Relaxed structures: Fm-3m Pt(111) on Cmcm Ta3N5(001)

12 cells of Pt(111) on 4 of Ta3N5(001), with [10-1] along [1-10]; the film is strained by +0.2% and −1.6% in the plane and +1.1% along its normal. The learned potential PET-MAD placed the film on the substrate, for up to three pairs of terminations. DFT then relaxed up to 6 Å on each side of the interface, with the rest of the substrate held and the rest of the film rigid, and the same atoms of each slab alone.

The interface (N100Pt72Ta60), relaxed in r2SCAN+rVV10:
232
Lattice="-1.937 5.1202 0 -13.5591 -5.1202 0 0 0 51.2" pbc="T T F"
N -11.625 -3.101 6.586
N -9.688 2.02 6.586
N -5.814 2.02 6.586
N -1.94 2.02 6.586
Ta -13.562 -3.659 6.852
Ta -11.625 1.461 6.852
Ta -7.751 1.461 6.852
Ta -3.877 1.461 6.852
N -11.624 -0.303 7.309
N -7.75 -0.303 7.309
N -3.876 -0.303 7.309
N -1.939 4.817 7.309
Ta -11.623 -1.88 8.412
Ta -7.749 -1.88 8.412
Ta -5.812 3.241 8.412
Ta -1.938 3.241 8.412
N -13.56 -2.613 8.521
N -9.686 -2.613 8.521
N -7.749 2.507 8.521
N -3.875 2.507 8.521
N -11.621 -0.463 9.919
N -7.747 -0.463 9.919
N -3.873 -0.463 9.919
N -1.935 4.658 9.919
N -11.623 -3.133 10.323
N -9.686 1.987 10.323
N -5.812 1.987 10.323
N -1.938 1.987 10.323
Ta -13.557 -3.74 10.521
Ta -11.62 1.381 10.521
Ta -7.745 1.38 10.521
Ta -3.872 1.381 10.521
Ta -11.622 -1.369 11.733
Ta -7.748 -1.369 11.733
Ta -3.874 -1.369 11.733
Ta -1.937 3.752 11.733
N -13.559 -1.963 11.873
N -9.685 -1.963 11.873
N -5.811 -1.963 11.873
N -3.874 3.158 11.873
N -13.559 -4.639 12.341
N -11.622 0.482 12.341
N -7.748 0.482 12.341
N -3.874 0.482 12.341
Ta -13.559 -3.104 13.685
Ta -9.685 -3.104 13.685
N -11.622 -2.426 13.685
N -7.748 -2.426 13.685
Ta -7.748 2.016 13.685
Ta -3.874 2.016 13.685
N -5.811 2.694 13.685
N -1.937 2.694 13.685
N -13.559 -4.639 15.029
N -11.622 0.482 15.029
N -7.748 0.482 15.029
N -3.874 0.482 15.029
N -13.559 -1.963 15.496
N -9.685 -1.963 15.496
N -5.811 -1.963 15.496
N -3.874 3.158 15.496
Ta -11.622 -1.369 15.636
Ta -7.748 -1.369 15.636
Ta -3.874 -1.369 15.636
Ta -1.937 3.752 15.636
Ta -13.559 -3.752 16.869
Ta -11.622 1.368 16.869
Ta -7.748 1.368 16.869
Ta -3.874 1.368 16.869
N -11.622 -3.158 17.009
N -9.685 1.963 17.009
N -5.811 1.963 17.009
N -1.937 1.963 17.009
N -11.622 -0.482 17.477
N -7.748 -0.482 17.477
N -3.874 -0.482 17.477
N -1.937 4.639 17.477
N -13.559 -2.694 18.821
N -9.685 -2.694 18.821
Ta -11.622 -2.016 18.821
Ta -7.748 -2.016 18.821
N -7.748 2.426 18.821
N -3.874 2.426 18.821
Ta -5.811 3.104 18.821
Ta -1.937 3.104 18.821
N -11.622 -0.482 20.165
N -7.748 -0.482 20.165
N -3.874 -0.482 20.165
N -1.937 4.639 20.165
N -11.622 -3.158 20.632
N -9.685 1.963 20.632
N -5.811 1.963 20.632
N -1.937 1.963 20.632
Ta -13.559 -3.752 20.772
Ta -11.622 1.368 20.772
Ta -7.748 1.368 20.772
Ta -3.874 1.368 20.772
Ta -11.622 -1.369 22.005
Ta -7.748 -1.369 22.005
Ta -3.874 -1.369 22.005
Ta -1.937 3.752 22.005
N -13.559 -1.963 22.145
N -9.685 -1.963 22.145
N -5.811 -1.963 22.145
N -3.874 3.158 22.145
N -13.559 -4.639 22.613
N -11.622 0.482 22.613
N -7.748 0.482 22.613
N -3.874 0.482 22.613
Ta -13.559 -3.104 23.957
Ta -9.685 -3.104 23.957
N -11.622 -2.426 23.957
N -7.748 -2.426 23.957
Ta -7.748 2.016 23.957
Ta -3.874 2.016 23.957
N -5.811 2.694 23.957
N -1.937 2.694 23.957
N -13.559 -4.639 25.301
N -11.622 0.482 25.301
N -7.748 0.482 25.301
N -3.874 0.482 25.301
N -13.559 -1.963 25.768
N -9.685 -1.963 25.768
N -5.811 -1.963 25.768
N -3.874 3.158 25.768
Ta -11.622 -1.369 25.908
Ta -7.748 -1.369 25.908
Ta -3.874 -1.369 25.908
Ta -1.937 3.752 25.908
Ta -13.553 -3.734 27.12
Ta -11.63 1.406 27.115
Ta -7.754 1.384 27.132
Ta -3.854 1.39 27.12
N -11.62 -3.143 27.273
N -9.679 2 27.307
N -5.815 1.977 27.284
N -1.929 1.959 27.259
N -11.571 -0.451 27.694
N -1.921 4.644 27.72
N -7.77 -0.455 27.794
N -3.869 -0.456 27.793
N -3.852 2.483 29.04
N -13.547 -2.691 29.08
N -9.704 -2.574 29.07
Ta -11.662 -1.882 29.133
N -7.752 2.396 29.103
Ta -5.811 3.134 29.144
Ta -1.897 3.205 29.143
Ta -7.746 -1.951 29.172
N -11.873 -0.302 30.246
N -1.861 4.687 30.378
N -3.92 -0.588 30.582
N -7.478 -0.535 30.618
Ta -3.829 1.29 30.719
Ta -11.715 1.411 30.821
N -1.909 1.847 30.831
Ta -13.53 -3.783 30.894
Ta -7.747 1.315 30.855
N -9.741 1.929 30.907
N -5.77 1.907 30.852
N -11.646 -2.886 30.971
Pt -4.078 -0.655 32.718
Pt -6.799 -0.532 32.77
Pt -2.155 1.388 32.893
Pt -5.122 1.927 32.882
Pt -8.451 -2.74 32.977
Pt -11.231 -2.35 32.976
Pt -3.188 3.907 33.029
Pt -9.479 -0.194 33.106
Pt -13.93 -1.784 33.226
Pt -12.174 0.209 33.219
Pt -7.762 2.073 33.267
Pt -12.964 -4.422 33.352
Pt -5.355 -0.06 35.088
Pt -2.627 -0.44 35.217
Pt -3.595 2.098 35.201
Pt -9.774 -1.847 35.287
Pt -7.075 -2.16 35.446
Pt -8.006 0.376 35.413
Pt -0.859 1.62 35.446
Pt -6.236 2.56 35.395
Pt -11.522 -3.969 35.548
Pt -12.498 -1.429 35.49
Pt -10.71 0.747 35.466
Pt -1.792 4.169 35.5
Pt -3.849 0.443 37.539
Pt -10.068 -3.388 37.715
Pt -12.887 -3.011 37.725
Pt -5.564 -1.651 37.689
Pt -8.324 -1.232 37.684
Pt -11.05 -0.859 37.69
Pt -13.83 -0.45 37.735
Pt -1.135 0.001 37.694
Pt -6.52 0.886 37.654
Pt -9.26 1.329 37.714
Pt -2.107 2.545 37.689
Pt -4.786 3.016 37.654
Pt -13.143 -4.55 39.963
Pt -8.624 -2.843 39.963
Pt -11.368 -2.416 39.963
Pt -14.112 -1.99 39.963
Pt -4.104 -1.136 39.963
Pt -6.848 -0.709 39.963
Pt -9.592 -0.283 39.963
Pt -12.336 0.144 39.963
Pt -2.328 0.997 39.963
Pt -5.072 1.424 39.963
Pt -7.817 1.851 39.963
Pt -3.297 3.557 39.963
Pt -11.641 -3.982 42.237
Pt -7.121 -2.276 42.237
Pt -9.865 -1.849 42.237
Pt -12.609 -1.422 42.237
Pt -2.601 -0.569 42.237
Pt -5.346 -0.142 42.237
Pt -8.09 0.285 42.237
Pt -10.834 0.711 42.237
Pt -0.826 1.565 42.237
Pt -3.57 1.991 42.237
Pt -6.314 2.418 42.237
Pt -1.794 4.125 42.237
Pt -10.139 -3.412 44.55
Pt -12.883 -2.985 44.55
Pt -5.619 -1.705 44.55
Pt -8.363 -1.278 44.55
Pt -11.107 -0.851 44.55
Pt -13.851 -0.425 44.55
Pt -1.099 0.002 44.55
Pt -3.844 0.429 44.55
Pt -6.588 0.855 44.55
Pt -9.332 1.282 44.55
Pt -2.068 2.562 44.55
Pt -4.812 2.989 44.55

The strained slab of Fm-3m Pt(111) alone (Pt72), relaxed in r2SCAN+rVV10:
72
Lattice="-1.937 5.1202 0 -13.5591 -5.1202 0 0 0 25.6" pbc="T T F"
Pt -13.017 -4.445 7.078
Pt -8.497 -2.738 7.079
Pt -11.242 -2.31 7.076
Pt -13.983 -1.884 7.077
Pt -3.976 -1.032 7.086
Pt -6.721 -0.606 7.085
Pt -9.464 -0.177 7.08
Pt -12.21 0.25 7.076
Pt -2.2 1.103 7.084
Pt -4.944 1.528 7.088
Pt -7.687 1.955 7.086
Pt -3.168 3.663 7.085
Pt -11.521 -3.892 9.39
Pt -7.005 -2.189 9.395
Pt -9.748 -1.759 9.392
Pt -12.489 -1.331 9.39
Pt -2.48 -0.481 9.396
Pt -5.225 -0.056 9.397
Pt -7.973 0.372 9.395
Pt -10.718 0.8 9.39
Pt -0.702 1.656 9.393
Pt -3.447 2.08 9.396
Pt -6.196 2.504 9.398
Pt -1.672 4.215 9.393
Pt -10.029 -3.343 11.664
Pt -12.771 -2.916 11.665
Pt -5.51 -1.638 11.667
Pt -8.255 -1.211 11.666
Pt -10.998 -0.783 11.664
Pt -13.74 -0.356 11.665
Pt -0.988 0.07 11.666
Pt -3.732 0.496 11.666
Pt -6.478 0.922 11.667
Pt -9.224 1.349 11.665
Pt -1.956 2.631 11.666
Pt -4.701 3.056 11.666
Pt -13.05 -4.495 13.938
Pt -8.53 -2.788 13.938
Pt -11.274 -2.362 13.938
Pt -14.018 -1.935 13.938
Pt -4.011 -1.081 13.938
Pt -6.755 -0.655 13.938
Pt -9.499 -0.228 13.938
Pt -12.243 0.198 13.938
Pt -2.235 1.052 13.938
Pt -4.979 1.479 13.938
Pt -7.723 1.905 13.938
Pt -3.204 3.612 13.938
Pt -11.547 -3.928 16.212
Pt -7.028 -2.221 16.212
Pt -9.772 -1.794 16.212
Pt -12.516 -1.368 16.212
Pt -2.508 -0.514 16.212
Pt -5.252 -0.087 16.212
Pt -7.996 0.339 16.212
Pt -10.74 0.766 16.212
Pt -0.732 1.619 16.212
Pt -3.477 2.046 16.212
Pt -6.221 2.473 16.212
Pt -1.701 4.179 16.212
Pt -10.046 -3.357 18.524
Pt -12.79 -2.93 18.524
Pt -5.526 -1.65 18.524
Pt -8.27 -1.224 18.524
Pt -11.014 -0.797 18.524
Pt -13.758 -0.37 18.524
Pt -1.006 0.057 18.524
Pt -3.75 0.483 18.524
Pt -6.494 0.91 18.524
Pt -9.238 1.337 18.524
Pt -1.975 2.617 18.524
Pt -4.719 3.043 18.524
